Relaxed crystal structures

ErMo6Se8 (R-3), relaxed in r2SCAN:
{"group": "R-3", "cell": {"a": 9.496, "c": 11.772}, "sites": [["Er", "3a", 0, 0, 0], ["Mo", "18f", 0.0179, 0.1698, 0.4059], ["Se", "6c", 0, 0, 0.2357], ["Se", "18f", 0.0065, 0.6262, 0.7484]]}

Mo2SbSe2 (P21/m), relaxed in r2SCAN:
{"group": "P2_1/m", "cell": {"a": 6.681, "b": 3.281, "c": 9.523, "beta": 103.54}, "sites": [["Mo", "2e", 0.3352, 0.25, 0.0162], ["Mo", "2e", 0.1008, 0.25, 0.6142], ["Se", "2e", 0.4902, 0.25, 0.8005], ["Sb", "2e", -0.0085, 0.25, 0.1567], ["Se", "2e", 0.7272, 0.25, 0.5146]]}

Mo2SbS2 (P21/m), relaxed in PBEsol:
{"group": "P2_1/m", "cell": {"a": 6.502, "b": 3.158, "c": 9.36, "beta": 106.05}, "sites": [["Mo", "2e", 0.3377, 0.25, 0.0205], ["Mo", "2e", 0.1076, 0.25, 0.6154], ["S", "2e", 0.4712, 0.25, 0.809], ["Sb", "2e", 0.0053, 0.25, 0.1623], ["S", "2e", 0.7353, 0.25, 0.5094]]}

Mo4Sb (P4/nmm), relaxed in r2SCAN:
{"group": "P4/nmm", "origin": 2, "cell": {"a": 3.181, "c": 17.692}, "sites": [["Sb", "2c", 0.25, 0.25, 0.0925], ["Mo", "2c", 0.25, 0.25, 0.804], ["Mo", "2c", 0.25, 0.25, 0.2768], ["Mo", "2c", 0.25, 0.25, 0.6312], ["Mo", "2c", 0.25, 0.25, 0.4537]]}

Mo4Sn (P4/nmm), relaxed in r2SCAN:
{"group": "P4/nmm", "origin": 2, "cell": {"a": 3.168, "c": 17.501}, "sites": [["Sn", "2c", 0.25, 0.25, 0.0833], ["Mo", "2c", 0.25, 0.25, 0.8074], ["Mo", "2c", 0.25, 0.25, 0.2743], ["Mo", "2c", 0.25, 0.25, 0.6327], ["Mo", "2c", 0.25, 0.25, 0.4529]]}

Mo4As (P4/nmm), relaxed in r2SCAN:
{"group": "P4/nmm", "origin": 2, "cell": {"a": 3.204, "c": 15.361}, "sites": [["As", "2c", 0.25, 0.25, 0.0651], ["Mo", "2c", 0.25, 0.25, 0.8606], ["Mo", "2c", 0.25, 0.25, 0.2506], ["Mo", "2c", 0.25, 0.25, 0.6526], ["Mo", "2c", 0.25, 0.25, 0.4495]]}

Mo9Ge (P4/nmm), relaxed in r2SCAN:
{"group": "P4/nmm", "origin": 2, "cell": {"a": 3.171, "c": 30.893}, "sites": [["Ge", "2c", 0.25, 0.25, 0.0256], ["Mo", "2c", 0.25, 0.25, 0.9315], ["Mo", "2c", 0.25, 0.25, 0.1199], ["Mo", "2c", 0.25, 0.25, 0.8296], ["Mo", "2c", 0.25, 0.25, 0.2201], ["Mo", "2c", 0.25, 0.25, 0.728], ["Mo", "2c", 0.25, 0.25, 0.322], ["Mo", "2c", 0.25, 0.25, 0.6264], ["Mo", "2c", 0.25, 0.25, 0.4235], ["Mo", "2c", 0.25, 0.25, 0.525]]}

Mo8ZnSb (P4mm), relaxed in r2SCAN:
{"group": "P4mm", "cell": {"a": 3.202, "c": 15.621}, "sites": [["Sb", "1a", 0, 0, 0], ["Mo", "1b", 0.5, 0.5, 0.1071], ["Mo", "1a", 0, 0, 0.204], ["Mo", "1b", 0.5, 0.5, 0.305], ["Mo", "1a", 0, 0, 0.4019], ["Mo", "1b", 0.5, 0.5, 0.5051], ["Mo", "1a", 0, 0, 0.6022], ["Mo", "1b", 0.5, 0.5, 0.7049], ["Mo", "1a", 0, 0, 0.798], ["Zn", "1b", 0.5, 0.5, 0.8861]]}

W7Mo2Ge (P4/nmm), relaxed in r2SCAN:
{"group": "P4/nmm", "origin": 2, "cell": {"a": 3.181, "c": 31.05}, "sites": [["Ge", "2c", 0.25, 0.25, 0.0255], ["Mo", "2c", 0.25, 0.25, 0.932], ["W", "2c", 0.25, 0.25, 0.1193], ["Mo", "2c", 0.25, 0.25, 0.8304], ["W", "2c", 0.25, 0.25, 0.2196], ["W", "2c", 0.25, 0.25, 0.7291], ["W", "2c", 0.25, 0.25, 0.3216], ["W", "2c", 0.25, 0.25, 0.6271], ["W", "2c", 0.25, 0.25, 0.4234], ["W", "2c", 0.25, 0.25, 0.5253]]}

VMo3As (P4/nmm), relaxed in r2SCAN:
{"group": "P4/nmm", "origin": 2, "cell": {"a": 3.168, "c": 15.387}, "sites": [["As", "2c", 0.25, 0.25, 0.0722], ["V", "2c", 0.25, 0.25, 0.8545], ["Mo", "2c", 0.25, 0.25, 0.2472], ["Mo", "2c", 0.25, 0.25, 0.6532], ["Mo", "2c", 0.25, 0.25, 0.4487]]}

VW6Mo2As (P4/nmm), relaxed in r2SCAN:
{"group": "P4/nmm", "origin": 2, "cell": {"a": 3.17, "c": 31.207}, "sites": [["As", "2c", 0.25, 0.25, 0.0349], ["V", "2c", 0.25, 0.25, 0.9292], ["Mo", "2c", 0.25, 0.25, 0.1212], ["W", "2c", 0.25, 0.25, 0.8296], ["Mo", "2c", 0.25, 0.25, 0.2211], ["W", "2c", 0.25, 0.25, 0.7285], ["W", "2c", 0.25, 0.25, 0.3224], ["W", "2c", 0.25, 0.25, 0.6269], ["W", "2c", 0.25, 0.25, 0.4239], ["W", "2c", 0.25, 0.25, 0.5254]]}

TaW6Mo2As (P4/nmm), relaxed in r2SCAN:
{"group": "P4/nmm", "origin": 2, "cell": {"a": 3.205, "c": 31.401}, "sites": [["As", "2c", 0.25, 0.25, 0.0341], ["Ta", "2c", 0.25, 0.25, 0.9265], ["Mo", "2c", 0.25, 0.25, 0.1263], ["W", "2c", 0.25, 0.25, 0.8254], ["Mo", "2c", 0.25, 0.25, 0.225], ["W", "2c", 0.25, 0.25, 0.7255], ["W", "2c", 0.25, 0.25, 0.3249], ["W", "2c", 0.25, 0.25, 0.6253], ["W", "2c", 0.25, 0.25, 0.425], ["W", "2c", 0.25, 0.25, 0.5252]]}

W6Mo2ReGa (P4/nmm), relaxed in r2SCAN:
{"group": "P4/nmm", "origin": 2, "cell": {"a": 3.164, "c": 31.193}, "sites": [["Ga", "2c", 0.25, 0.25, 0.0235], ["Mo", "2c", 0.25, 0.25, 0.9275], ["Re", "2c", 0.25, 0.25, 0.1193], ["Mo", "2c", 0.25, 0.25, 0.829], ["W", "2c", 0.25, 0.25, 0.2199], ["W", "2c", 0.25, 0.25, 0.7285], ["W", "2c", 0.25, 0.25, 0.3219], ["W", "2c", 0.25, 0.25, 0.6269], ["W", "2c", 0.25, 0.25, 0.4236], ["W", "2c", 0.25, 0.25, 0.5253]]}

W7Mo2Ge (R-3m), relaxed in r2SCAN:
{"group": "R-3m", "cell": {"a": 4.454, "c": 27.343}, "sites": [["Ge", "3a", 0, 0, 0], ["W", "6c", 0, 0, 0.1011], ["W", "6c", 0, 0, 0.2008], ["Mo", "6c", 0, 0, 0.299], ["W", "6c", 0, 0, 0.3987], ["W", "3b", 0, 0, 0.5]]}

Mo9Ge (R-3m), relaxed in r2SCAN:
{"group": "R-3m", "cell": {"a": 4.438, "c": 27.211}, "sites": [["Ge", "3a", 0, 0, 0], ["Mo", "6c", 0, 0, 0.1012], ["Mo", "6c", 0, 0, 0.2008], ["Mo", "6c", 0, 0, 0.2983], ["Mo", "6c", 0, 0, 0.3985], ["Mo", "3b", 0, 0, 0.5]]}

W7Mo2Ge (P-4m2), relaxed in r2SCAN:
{"group": "P-4m2", "cell": {"a": 5.013, "c": 25.108}, "sites": [["Ge", "2g", 0, 0.5, 0.9502], ["Ge", "2g", 0, 0.5, 0.1483], ["W", "2g", 0, 0.5, 0.3488], ["W", "2g", 0, 0.5, 0.5505], ["W", "2g", 0, 0.5, 0.752], ["Mo", "4k", 0.247, 0.5, 0.0485], ["Mo", "4k", 0.252, 0.5, 0.8532], ["W", "4k", 0.25, 0.5, 0.2472], ["W", "4k", 0.25, 0.5, 0.4493], ["W", "4k", 0.2497, 0.5, 0.6521], ["W", "1a", 0, 0, 0], ["W", "2e", 0, 0, 0.0992], ["W", "2e", 0, 0, 0.1988], ["W", "2e", 0, 0, 0.2988], ["W", "2e", 0, 0, 0.3994], ["W", "1d", 0, 0, 0.5]]}
